Tetragonal CsTi2CP from first principles

CsTi2CP was modelled from KTi2CP (P4mm; itself a randomly generated crystal) by replacing K by Cs.

Structure relaxed by PBEsol in the program VASP. Relaxed separately: the machine-learned potential PET-OMAD-S.

Computing times, on virtual CPUs of a shared server
Method | k-points | One run
PBEsol (VASP) | 9×9×6 | 3.3 min on 1 CPU
r2SCAN (VASP) | 9×9×6 | 8.9 min on 1 CPU
PET-OMAD-S | n/a | under 1 s on 1 CPU
One run is the wall time to compute the 5-atom cell from scratch, at fixed geometry with those k-points, plus any analysis of its bands, orbitals and charges, which differs between methods.

The formation energy's elemental references include diamond-cubic C and orthorhombic P.

Property | PBEsol | PET-OMAD-S
Formation energy (eV/atom) | −0.431 | −0.426
Volume per atom (Å³) | 23.79 | 23.78

It has no band gap in PBEsol.

At 0 K, PET-OMAD-S finds almost no stiffness against one strain.

The crystal is tetragonal, P4mm (No. 99), with a = 4.044 Å, c = 7.273 Å. Its sites are C 1b (1/2, 1/2, 0.370); P 1a (0, 0, 0.630); Cs 1b (1/2, 1/2, 0.936); Ti 2c (0, 1/2, 0.441).